Relaxed structures from a DFT study of the reaction O-Hf(MeCp)2(OMe)* + H2O → O-Hf(MeCp)(OH)(OMe)* + MeCpH (co-reactant's ligand exchange; following O-H* + Hf(MeCp)2Me(OMe) → O-Hf(MeCp)2(OMe)* + CH4; the grafted Hf is bonded to one O of the surface) on α-cristobalite SiO2(101) with 4.9 single silanols per nm²

They can include metastable forms and reference structures, such as a clean host or a free molecule. Learned potentials proposed many of the starting structures, and made any amorphous part.

A slab (C7H26HfO66Si32), relaxed in r2SCAN+rVV10 with the first 40 atoms held:
132
Lattice="12.8567 0 0 -2.0524 12.6918 0 0 0 27.5" pbc="T T F"
H 7.08 2.814 6
H 3.353 5.987 6
H -0.375 9.16 6
H 8.755 12.333 6
H 1.73 0.184 6.474
H 10.859 3.357 6.474
H 7.132 6.53 6.474
H 3.405 9.703 6.474
O 5.86 1.102 7.332
O 2.133 4.275 7.332
O 11.262 7.448 7.332
O 7.535 10.621 7.332
Si 6.589 2.542 7.355
Si 2.862 5.715 7.355
Si -0.866 8.888 7.355
Si 8.264 12.061 7.355
Si 2.254 0.295 7.843
O 9.267 0.518 7.773
Si 11.383 3.467 7.843
O 5.539 3.691 7.773
Si 7.656 6.64 7.843
O 1.812 6.864 7.773
Si 3.929 9.813 7.843
O 10.941 10.037 7.773
O 0 2.816 7.898
O 9.129 5.989 7.898
O 5.402 9.162 7.898
O 1.675 12.335 7.898
Si 5.232 0.017 8.345
O 2.383 1.84 8.29
Si 1.505 3.19 8.345
O 11.512 5.013 8.29
Si 10.634 6.363 8.345
O 7.785 8.186 8.29
Si 6.907 9.536 8.345
O 4.058 11.358 8.29
O 7.806 2.577 8.414
O 4.078 5.75 8.414
O 0.351 8.923 8.414
O 9.481 12.096 8.414
Si 9.108 1.723 8.847
Si 1.643 8.064 8.849
O 10.409 2.679 8.862
Si 5.377 4.89 8.855
O 6.678 5.849 8.863
O 2.954 9.012 8.867
Si 10.782 11.238 8.852
O -0.773 12.194 8.864
O 5.261 0.647 9.825
O 1.557 3.841 9.819
O 10.66 7.023 9.818
O 6.898 10.123 9.852
O 8.95 1.155 10.349
O 5.206 4.293 10.347
O 1.365 7.5 10.334
O 10.599 10.672 10.355
O 0.153 2.137 11.217
O 9.203 5.374 11.225
Si 4.643 0.394 11.288
Si 0.909 3.567 11.263
Si 10.016 6.772 11.268
Si 6.303 9.956 11.346
O 1.857 11.644 11.313
O 5.508 8.557 11.477
O 3.583 1.573 11.613
O -0.139 4.744 11.609
O 9.014 7.977 11.654
O 5.332 11.206 11.664
Si 1.942 7.632 11.839
Si 9.468 1.402 11.862
Si 5.694 4.503 11.88
O 3.404 6.963 11.869
Si -1.714 10.868 11.869
O 10.93 0.764 12.106
O 7.175 3.901 12.119
O -0.244 10.237 12.05
O 9.602 2.974 12.215
O 5.797 6.067 12.251
O 2.102 9.177 12.294
O -1.596 12.429 12.267
O 5.824 0.499 12.381
Si 12.479 1.114 12.36
O 2.066 3.587 12.394
Si 8.712 4.315 12.353
O 11.192 6.756 12.38
Si 4.871 7.388 12.409
O 7.527 10.009 12.41
Si 1.298 10.575 12.401
Si 3.381 2.71 12.748
Si -0.36 5.875 12.746
O 8.42 0.679 12.845
O 4.66 3.695 12.833
O 0.93 6.847 12.837
Si 8.828 9.128 12.776
Si 5.104 12.36 12.785
O 10.116 10.098 12.854
O -0.167 1.809 13.824
O 8.923 4.99 13.826
O 4.694 7.811 13.943
O 1.472 11.224 13.88
H 0.74 1.782 14.16
O 3.044 1.985 14.173
H 9.835 4.982 14.151
O -0.722 5.157 14.165
O 8.575 8.445 14.242
O 4.889 11.727 14.231
H 3.379 1.087 14.283
H -0.398 4.257 14.288
H 8.662 7.486 14.286
H 5.366 8.278 14.488
H 2.089 10.79 14.501
H 7.982 1.586 15.298
H 7.099 9.102 15.347
H 2.646 7.913 15.517
H 6.243 1.663 15.579
O 6.173 9.295 15.552
H 1.27 9.022 15.714
O 3.135 9.894 15.771
Hf 4.887 10.724 15.888
C 2.287 8.797 16.048
C 7.213 1.572 16.07
H 7.349 2.46 16.694
H 7.395 12.471 16.744
C 7.299 0.335 16.902
H 2.261 8.593 17.122
C 6.417 12.267 17.16
H 5.204 0.029 17.587
C 4.184 12.399 17.597
C 6.083 11.199 18.029
C 4.698 11.274 18.298
H 6.759 10.437 18.387
H 4.128 10.596 18.915

A slab (C7H26HfO66Si32), relaxed in r2SCAN+rVV10 with the first 40 atoms held:
132
Lattice="12.8567 0 0 -2.0524 12.6918 0 0 0 27.5" pbc="T T F"
H 7.08 2.814 6
H 3.353 5.987 6
H -0.375 9.16 6
H 8.755 12.333 6
H 1.73 0.184 6.474
H 10.859 3.357 6.474
H 7.132 6.53 6.474
H 3.405 9.703 6.474
O 5.86 1.102 7.332
O 2.133 4.275 7.332
O 11.262 7.448 7.332
O 7.535 10.621 7.332
Si 6.589 2.542 7.355
Si 2.862 5.715 7.355
Si -0.866 8.888 7.355
Si 8.264 12.061 7.355
Si 2.254 0.295 7.843
O 9.267 0.518 7.773
Si 11.383 3.467 7.843
O 5.539 3.691 7.773
Si 7.656 6.64 7.843
O 1.812 6.864 7.773
Si 3.929 9.813 7.843
O 10.941 10.037 7.773
O 0 2.816 7.898
O 9.129 5.989 7.898
O 5.402 9.162 7.898
O 1.675 12.335 7.898
Si 5.232 0.017 8.345
O 2.383 1.84 8.29
Si 1.505 3.19 8.345
O 11.512 5.013 8.29
Si 10.634 6.363 8.345
O 7.785 8.186 8.29
Si 6.907 9.536 8.345
O 4.058 11.358 8.29
O 7.806 2.577 8.414
O 4.078 5.75 8.414
O 0.351 8.923 8.414
O 9.481 12.096 8.414
Si 9.108 1.723 8.847
Si 1.643 8.064 8.849
O 10.409 2.679 8.862
Si 5.377 4.89 8.855
O 6.678 5.849 8.863
O 2.954 9.012 8.867
Si 10.782 11.238 8.852
O -0.773 12.194 8.864
O 5.262 0.647 9.825
O 1.556 3.841 9.819
O 10.66 7.023 9.817
O 6.899 10.123 9.852
O 8.949 1.156 10.35
O 5.206 4.293 10.348
O 1.365 7.501 10.335
O 10.598 10.673 10.355
O 0.151 2.139 11.217
O 9.202 5.375 11.224
Si 4.642 0.395 11.287
Si 0.908 3.569 11.263
Si 10.015 6.773 11.268
Si 6.301 9.957 11.345
O 1.855 11.646 11.313
O 5.505 8.558 11.473
O 3.583 1.575 11.61
O -0.138 4.746 11.609
O 9.014 7.978 11.653
O 5.332 11.209 11.66
Si 1.941 7.635 11.84
Si 9.466 1.404 11.864
Si 5.692 4.504 11.88
O 3.403 6.965 11.869
Si -1.716 10.869 11.87
O 10.928 0.766 12.109
O 7.174 3.903 12.121
O -0.246 10.239 12.052
O 9.6 2.975 12.216
O 5.795 6.068 12.25
O 2.1 9.18 12.294
O -1.597 12.431 12.267
O 5.822 0.498 12.382
Si 12.477 1.115 12.36
O 2.066 3.588 12.394
Si 8.711 4.317 12.353
O 11.19 6.757 12.379
Si 4.869 7.39 12.408
O 7.524 10.009 12.41
Si 1.296 10.577 12.402
Si 3.38 2.71 12.747
Si -0.361 5.877 12.746
O 8.417 0.68 12.846
O 4.659 3.695 12.834
O 0.928 6.85 12.838
Si 8.826 9.128 12.776
Si 5.103 12.359 12.784
O 10.113 10.099 12.854
O -0.167 1.811 13.824
O 8.924 4.995 13.825
O 4.695 7.813 13.942
O 1.47 11.228 13.88
H 9.836 4.986 14.149
H 0.741 1.783 14.158
O 3.042 1.982 14.17
O -0.723 5.159 14.165
O 8.572 8.444 14.241
O 4.889 11.722 14.229
H 3.373 1.082 14.276
H -0.398 4.259 14.288
H 8.664 7.485 14.286
H 5.368 8.276 14.488
H 2.086 10.793 14.502
H 7.924 1.594 15.313
H 7.096 9.1 15.352
H 2.661 7.897 15.539
H 6.183 1.639 15.587
O 6.17 9.291 15.555
H 1.272 8.999 15.67
O 3.127 9.888 15.763
Hf 4.879 10.717 15.886
C 2.281 8.79 16.039
C 7.153 1.565 16.082
H 7.27 2.453 16.708
H 7.363 12.495 16.745
C 7.258 0.326 16.909
H 2.225 8.611 17.116
C 6.389 12.275 17.162
C 4.155 12.373 17.606
H 3.118 12.678 17.6
C 6.073 11.198 18.027
C 4.688 11.252 18.299
H 6.762 10.447 18.383
H 4.129 10.564 18.917

A slab (C7H26HfO66Si32), relaxed in r2SCAN+rVV10 with the first 40 atoms held:
132
Lattice="12.8567 0 0 -2.0524 12.6918 0 0 0 27.5" pbc="T T F"
H 7.08 2.814 6
H 3.353 5.987 6
H -0.375 9.16 6
H 8.755 12.333 6
H 1.73 0.184 6.474
H 10.859 3.357 6.474
H 7.132 6.53 6.474
H 3.405 9.703 6.474
O 5.86 1.102 7.332
O 2.133 4.275 7.332
O 11.262 7.448 7.332
O 7.535 10.621 7.332
Si 6.589 2.542 7.355
Si 2.862 5.715 7.355
Si -0.866 8.888 7.355
Si 8.264 12.061 7.355
Si 2.254 0.294 7.843
O 9.266 0.518 7.774
Si 11.383 3.467 7.843
O 5.539 3.691 7.774
Si 7.656 6.64 7.843
O 1.812 6.864 7.774
Si 3.929 9.813 7.843
O 10.942 10.037 7.774
O 0 2.816 7.898
O 9.129 5.989 7.898
O 5.402 9.162 7.898
O 1.675 12.335 7.898
Si 5.232 0.017 8.345
O 2.383 1.84 8.29
Si 1.505 3.19 8.345
O 11.512 5.013 8.29
Si 10.634 6.363 8.345
O 7.785 8.186 8.29
Si 6.907 9.536 8.345
O 4.058 11.358 8.29
O 7.806 2.577 8.414
O 4.078 5.75 8.414
O 0.351 8.923 8.414
O 9.48 12.096 8.414
Si 9.109 1.722 8.849
Si 1.643 8.064 8.849
O 10.409 2.678 8.862
Si 5.377 4.89 8.854
O 6.677 5.849 8.863
O 2.954 9.011 8.868
Si 10.781 11.238 8.852
O -0.774 12.194 8.864
O 5.264 0.644 9.827
O 1.556 3.843 9.817
O 10.664 7.026 9.816
O 6.898 10.122 9.853
O 5.205 4.288 10.344
O 1.363 7.499 10.334
O 8.951 1.16 10.354
O 10.594 10.673 10.355
O 0.152 2.137 11.212
O 9.2 5.376 11.212
Si 4.643 0.394 11.29
Si 0.906 3.568 11.259
Si 10.015 6.773 11.264
Si 6.302 9.958 11.347
O 1.852 11.647 11.312
O 5.498 8.565 11.478
O 3.588 1.577 11.613
O -0.142 4.744 11.606
O 9.013 7.979 11.647
O 5.339 11.215 11.665
Si 1.938 7.634 11.839
Si 9.465 1.411 11.87
Si 5.693 4.505 11.875
O 3.4 6.964 11.87
Si -1.719 10.868 11.87
O -0.249 10.238 12.048
O 10.926 0.773 12.117
O 7.175 3.904 12.117
O 9.602 2.983 12.218
O 5.798 6.071 12.233
Si 8.711 4.323 12.347
O 2.097 9.179 12.291
O -1.602 12.43 12.268
O 5.82 0.492 12.391
Si 12.479 1.118 12.36
O 2.065 3.591 12.39
O 11.187 6.753 12.379
Si 4.868 7.387 12.404
O 7.524 10.004 12.413
Si 1.293 10.577 12.399
Si 3.38 2.717 12.745
Si -0.363 5.874 12.744
O 4.659 3.701 12.832
O 0.925 6.848 12.836
Si 8.827 9.123 12.775
Si 5.107 12.362 12.791
O 8.412 0.693 12.853
O 10.112 10.096 12.855
O -0.154 1.821 13.818
O 8.923 5.013 13.814
O 4.701 7.794 13.944
O 1.467 11.224 13.878
H 0.756 1.792 14.147
H 9.833 4.996 14.144
O 3.034 1.997 14.171
O -0.722 5.154 14.163
O 8.576 8.43 14.236
O 4.901 11.72 14.237
H 3.401 1.114 14.301
H -0.405 4.25 14.279
H 8.663 7.47 14.271
H 5.379 8.251 14.487
H 2.081 10.775 14.496
H 7.102 9.078 15.352
H 2.687 7.841 15.542
H 1.278 8.922 15.554
O 6.176 9.271 15.557
H 5.774 1.389 15.653
O 3.111 9.849 15.684
Hf 4.862 10.677 15.87
C 2.271 8.751 15.979
H 8.381 0.719 16.359
H 4.464 0.619 16.562
C 5.466 1.044 16.641
C 7.837 0.027 16.986
H 2.167 8.626 17.061
C 6.433 0.048 17.199
H 5.396 1.923 17.286
H 7.369 11.315 17.681
C 6.331 11.613 17.674
C 4.071 11.636 18.035
C 5.269 10.936 18.322
H 3.079 11.362 18.365
H 5.356 10.038 18.915

A slab (C7H26HfO66Si32), relaxed in r2SCAN+rVV10 with the first 40 atoms held:
132
Lattice="12.8567 0 0 -2.0524 12.6918 0 0 0 27.5" pbc="T T F"
H 7.08 2.814 6
H 3.353 5.987 6
H -0.375 9.16 6
H 8.755 12.333 6
H 1.73 0.184 6.474
H 10.859 3.357 6.474
H 7.132 6.53 6.474
H 3.405 9.703 6.474
O 5.86 1.102 7.332
O 2.133 4.275 7.332
O 11.262 7.448 7.332
O 7.535 10.621 7.332
Si 6.589 2.542 7.355
Si 2.862 5.715 7.355
Si -0.866 8.888 7.355
Si 8.264 12.061 7.355
Si 2.254 0.294 7.843
O 9.266 0.518 7.774
Si 11.383 3.467 7.843
O 5.539 3.691 7.774
Si 7.656 6.64 7.843
O 1.812 6.864 7.774
Si 3.929 9.813 7.843
O 10.942 10.037 7.774
O 0 2.816 7.898
O 9.129 5.989 7.898
O 5.402 9.162 7.898
O 1.675 12.335 7.898
Si 5.232 0.017 8.345
O 2.383 1.84 8.29
Si 1.505 3.19 8.345
O 11.512 5.013 8.29
Si 10.634 6.363 8.345
O 7.785 8.186 8.29
Si 6.907 9.536 8.345
O 4.058 11.358 8.29
O 7.806 2.577 8.414
O 4.078 5.75 8.414
O 0.351 8.923 8.414
O 9.48 12.096 8.414
Si 5.373 4.89 8.842
Si 10.774 11.237 8.85
Si 9.108 1.721 8.851
O 10.408 2.678 8.864
O 6.68 5.842 8.866
Si 1.653 8.065 8.855
O 2.952 9.025 8.862
O -0.773 12.186 8.867
O 5.25 0.637 9.833
O 1.548 3.833 9.825
O 10.687 6.985 9.833
O 6.906 10.185 9.827
O 5.141 4.274 10.313
O 10.518 10.664 10.336
O 8.943 1.163 10.358
O 1.502 7.484 10.355
O 0.18 2.117 11.242
Si 4.64 0.409 11.306
Si 0.92 3.558 11.28
O 9.247 5.338 11.274
Si 10.063 6.736 11.295
O 5.532 8.515 11.287
Si 6.298 9.94 11.301
O 1.822 11.681 11.361
O -0.125 4.734 11.644
O 9.045 7.941 11.634
O 3.622 1.612 11.652
O 5.289 11.131 11.711
Si 5.706 4.478 11.81
Si 11.098 10.821 11.839
Si 9.463 1.361 11.879
O 7.169 3.808 11.944
Si 1.996 7.684 11.888
O -0.295 10.153 11.897
O 10.937 0.743 12.09
O 5.868 6.045 12.148
O 3.472 7.07 12.131
O 9.568 2.921 12.3
Si 8.671 4.262 12.326
O 2.094 9.244 12.287
O -1.607 12.377 12.252
O 5.832 0.471 12.395
Si 12.489 1.074 12.359
O 2.084 3.587 12.404
O 11.223 6.723 12.418
Si 5.029 7.41 12.365
O 7.506 9.952 12.379
Si 1.189 10.582 12.372
O 8.435 0.588 12.847
Si 3.415 2.755 12.783
O 4.697 3.741 12.835
Si -0.299 5.874 12.789
O 0.953 6.894 12.832
Si 8.806 9.078 12.758
Si 5.093 12.304 12.813
O 10.094 10.051 12.853
O -0.179 1.747 13.836
O 8.749 4.998 13.784
O 5.289 7.956 13.874
O 1.06 11.133 13.88
H 6.223 8.059 14.109
H 0.731 1.794 14.156
O 3.106 2.106 14.238
O -0.448 5.191 14.249
O 8.436 8.366 14.182
H -0.59 4.239 14.265
H 8.841 7.506 14.34
H 1.716 11.68 14.342
O 4.834 11.73 14.287
H 3.752 1.507 14.647
H 8.541 4.465 14.554
H 3.195 8.805 15.037
O 2.318 12.657 15.774
H 2.368 0.428 15.947
H 5.698 9.426 15.938
C 2.8 8.953 16.041
H 1.801 9.384 15.96
Hf 4.212 12.142 16.093
H 2.699 7.964 16.497
C 1.1 12.61 16.509
O 7.094 1.134 16.554
C 5.119 9.921 16.701
H 0.787 11.575 16.662
C 3.715 9.811 16.855
H 7.726 1.51 17.161
H 3.271 0.412 17.476
C 5.613 10.839 17.662
H 6.643 11.143 17.778
C 3.35 10.669 17.93
H 2.346 10.812 18.3
C 4.515 11.296 18.43
H 4.555 12.017 19.234
